Relaxed structures from a DFT study of SiF4 adsorbed on Si(100)-(2×1), with one H on each dimer atom

They can include metastable forms and reference structures, such as a clean host or a free molecule. Learned potentials proposed many of the starting structures, and made any amorphous part.

A slab (F4H24Si57), relaxed in r2SCAN+rVV10 with the first 32 atoms held:
85
Lattice="10.8715 0 0 0 10.8715 0 0 0 27" pbc="T T F"
H 0.806 0.806 5.006
H 6.239 0.804 5
H 1.912 1.912 5.006
H 7.35 1.914 5
H 3.524 3.524 5.006
H 8.957 3.522 5
H 4.63 4.63 5.006
H 10.068 4.632 5
H 0.804 6.239 5
H 6.242 6.242 5.006
H 7.348 7.348 5.006
H 1.914 7.35 5
H 3.522 8.957 5
H 8.959 8.959 5.006
H 4.632 10.068 5
H 10.066 10.066 5.006
Si 0 0 5.928
Si 5.436 0 5.928
Si 2.718 2.718 5.928
Si 8.154 2.718 5.928
Si 0 5.436 5.928
Si 5.436 5.436 5.928
Si 2.718 8.154 5.928
Si 8.154 8.154 5.928
Si 4.077 1.359 7.287
Si 9.513 1.359 7.287
Si 1.359 4.077 7.287
Si 6.795 4.077 7.287
Si 4.077 6.795 7.287
Si 9.513 6.795 7.287
Si 1.359 9.513 7.287
Si 6.795 9.513 7.287
Si 8.13 0.024 8.643
Si 5.459 2.695 8.643
Si 10.848 2.742 8.643
Si 8.177 5.413 8.643
Si 2.695 5.46 8.644
Si 0.024 8.131 8.643
Si 5.412 8.177 8.644
Si 2.741 10.848 8.644
Si 1.359 1.359 9.917
Si 4.077 4.078 9.917
Si 6.794 6.795 9.918
Si 9.514 9.514 9.916
Si 6.793 1.358 10.083
Si 9.513 4.078 10.084
Si 1.363 6.799 10.085
Si 4.075 9.511 10.086
Si 0 0 11.234
Si 2.718 2.719 11.231
Si 5.434 5.437 11.234
Si 8.155 8.154 11.231
Si 8.152 2.718 11.481
Si 0.003 5.44 11.481
Si 2.718 8.156 11.495
Si 5.433 10.87 11.486
Si 9.585 1.284 12.721
Si 3.999 1.437 12.726
Si 1.437 4.005 12.72
Si 6.718 4.15 12.722
Si 4.155 6.716 12.733
Si 9.44 6.874 12.722
Si 6.873 9.437 12.723
Si 1.279 9.593 12.732
Si 2.197 0.524 13.938
Si 0.497 2.224 13.937
Si 4.931 3.223 13.945
Si 3.227 4.923 13.946
Si 7.657 5.934 13.938
Si 5.959 7.636 13.935
Si 10.359 8.665 13.947
Si 8.657 10.368 13.945
H 2.562 0.18 15.345
H 0.122 2.6 15.332
H 5.309 2.844 15.339
H 2.844 5.286 15.343
H 8.032 5.561 15.334
H 5.617 8.007 15.341
H 10.723 8.286 15.345
H 8.276 10.746 15.337
F 2.792 8.229 15.404
Si 3.149 8.463 16.909
F 4.18 9.625 17.042
F 3.755 7.155 17.503
F 1.848 8.833 17.684

A slab (F4H24Si57), relaxed in r2SCAN+rVV10 with the first 32 atoms held:
85
Lattice="10.8715 0 0 0 10.8715 0 0 0 27" pbc="T T F"
H 0.806 0.806 5.006
H 6.239 0.804 5
H 1.912 1.912 5.006
H 7.35 1.914 5
H 3.524 3.524 5.006
H 8.957 3.522 5
H 4.63 4.63 5.006
H 10.068 4.632 5
H 0.804 6.239 5
H 6.242 6.242 5.006
H 7.348 7.348 5.006
H 1.914 7.35 5
H 3.522 8.957 5
H 8.959 8.959 5.006
H 4.632 10.068 5
H 10.066 10.066 5.006
Si 0 0 5.928
Si 5.436 0 5.928
Si 2.718 2.718 5.928
Si 8.154 2.718 5.928
Si 0 5.436 5.928
Si 5.436 5.436 5.928
Si 2.718 8.154 5.928
Si 8.154 8.154 5.928
Si 4.077 1.359 7.287
Si 9.513 1.359 7.287
Si 1.359 4.077 7.287
Si 6.795 4.077 7.287
Si 4.077 6.795 7.287
Si 9.513 6.795 7.287
Si 1.359 9.513 7.287
Si 6.795 9.513 7.287
Si 8.13 0.025 8.643
Si 5.459 2.696 8.644
Si 10.848 2.741 8.644
Si 8.176 5.413 8.644
Si 2.696 5.459 8.644
Si 0.025 8.13 8.643
Si 5.413 8.176 8.644
Si 2.741 10.847 8.643
Si 1.359 1.357 9.915
Si 4.078 4.079 9.919
Si 6.793 6.793 9.92
Si 9.515 9.514 9.914
Si 6.795 1.362 10.084
Si 9.511 4.077 10.085
Si 1.361 6.795 10.085
Si 4.077 9.511 10.085
Si 0 0 11.233
Si 2.719 2.715 11.228
Si 5.434 5.437 11.242
Si 8.158 8.153 11.227
Si 5.435 0.002 11.482
Si 8.152 2.72 11.49
Si -0.001 5.436 11.482
Si 2.718 8.153 11.489
Si 9.59 1.282 12.726
Si 4 1.436 12.723
Si 1.435 3.997 12.716
Si 6.716 4.154 12.736
Si 4.15 6.718 12.738
Si 9.437 6.873 12.723
Si 6.877 9.44 12.713
Si 1.282 9.59 12.726
Si 2.212 0.507 13.944
Si 0.509 2.211 13.942
Si 3.217 4.92 13.944
Si 7.652 5.946 13.948
Si 5.954 7.653 13.932
Si 10.365 8.66 13.945
Si 8.662 10.363 13.943
Si 4.925 3.221 13.951
H 2.591 0.13 15.338
H 0.133 2.594 15.336
H 5.297 2.831 15.342
H 2.803 5.282 15.331
H 8.038 5.58 15.343
H 5.594 8.074 15.319
H 10.742 8.281 15.339
H 8.276 10.739 15.336
F 5.332 5.537 16.642
F 3.594 7.366 17.079
Si 4.791 6.569 17.683
F 5.933 7.551 18.085
F 4.304 5.798 18.948
